Relaxed crystal structures

Ti13N16 (I-43m), relaxed in r2SCAN:
{"group": "I-43m", "cell": {"a": 8.405}, "sites": [["Ti", "2a", 0, 0, 0], ["N", "8c", 0.1318, 0.1318, 0.1318], ["Ti", "24g", 0.1227, 0.1227, 0.3702], ["N", "24g", 0.3735, 0.3735, 0.1148]]}

Ti12SiN16 (I-43m), relaxed in r2SCAN:
{"group": "I-43m", "cell": {"a": 8.341}, "sites": [["Si", "2a", 0, 0, 0], ["N", "8c", 0.1224, 0.1224, 0.1224], ["Ti", "24g", 0.1221, 0.1221, 0.368], ["N", "24g", 0.3726, 0.3726, 0.1151]]}

Li12SiCl16 (I-43m), relaxed in r2SCAN:
{"group": "I-43m", "cell": {"a": 10.297}, "sites": [["Si", "2a", 0, 0, 0], ["Cl", "8c", 0.1134, 0.1134, 0.1134], ["Li", "24g", 0.127, 0.127, 0.3982], ["Cl", "24g", 0.3732, 0.3732, 0.1247]]}

Ti12SiO4N12 (I-43m), relaxed in r2SCAN:
{"group": "I-43m", "cell": {"a": 8.341}, "sites": [["Si", "2a", 0, 0, 0], ["O", "8c", 0.1143, 0.1143, 0.1143], ["Ti", "24g", 0.1232, 0.1232, 0.3763], ["N", "24g", 0.3731, 0.3731, 0.1164]]}

Ti12(PO4)N12 (I-43m), relaxed in r2SCAN:
{"group": "I-43m", "cell": {"a": 8.354}, "sites": [["P", "2a", 0, 0, 0], ["O", "8c", 0.1074, 0.1074, 0.1074], ["Ti", "24g", 0.1236, 0.1236, 0.3787], ["N", "24g", 0.3731, 0.3731, 0.1162]]}

Li12CH16 (I-43m), relaxed in r2SCAN:
{"group": "I-43m", "cell": {"a": 8.07}, "sites": [["C", "2a", 0, 0, 0], ["H", "8c", 0.9219, 0.9219, 0.9219], ["Li", "24g", 0.1274, 0.1274, 0.3914], ["H", "24g", 0.3713, 0.3713, 0.1167]]}

Li12SiH16 (I-43m), relaxed in r2SCAN:
{"group": "I-43m", "cell": {"a": 8.057}, "sites": [["Si", "2a", 0, 0, 0], ["H", "8c", 0.1062, 0.1062, 0.1062], ["Li", "24g", 0.1281, 0.1281, 0.3912], ["H", "24g", 0.3726, 0.3726, 0.1182]]}

Sc12AlSe16 (P2/m), relaxed in r2SCAN:
{"group": "P2/m", "cell": {"a": 12.82, "b": 7.674, "c": 6.675, "beta": 100.72}, "sites": [["Al", "1a", 0, 0, 0], ["Sc", "2m", 0.2578, 0, 0.7612], ["Sc", "2n", 0.2543, 0.5, 0.7555], ["Sc", "1g", 0.5, 0, 0.5], ["Sc", "1h", 0.5, 0.5, 0.5], ["Sc", "4o", 0.2538, 0.2536, 0.2512], ["Sc", "2k", 0, 0.2582, 0.5], ["Se", "2m", 0.1232, 0, 0.3709], ["Se", "2m", 0.3744, 0, 0.132], ["Se", "2n", 0.1258, 0.5, 0.3752], ["Se", "2n", 0.3748, 0.5, 0.1283], ["Se", "4o", 0.6228, 0.2509, 0.37], ["Se", "4o", 0.8748, 0.2427, 0.1251]]}

Sc12AlSe16 (P-4m2), relaxed in r2SCAN:
{"group": "P-4m2", "cell": {"a": 7.71, "c": 10.852}, "sites": [["Al", "1a", 0, 0, 0], ["Se", "4j", 0.2558, 0, 0.1267], ["Se", "4k", 0.2499, 0.5, 0.1266], ["Se", "4j", 0.2511, 0, 0.6287], ["Se", "4k", 0.2475, 0.5, 0.6273], ["Sc", "4k", 0.2593, 0.5, 0.8825], ["Sc", "4j", 0.2439, 0, 0.3774], ["Sc", "4k", 0.2502, 0.5, 0.3744]]}
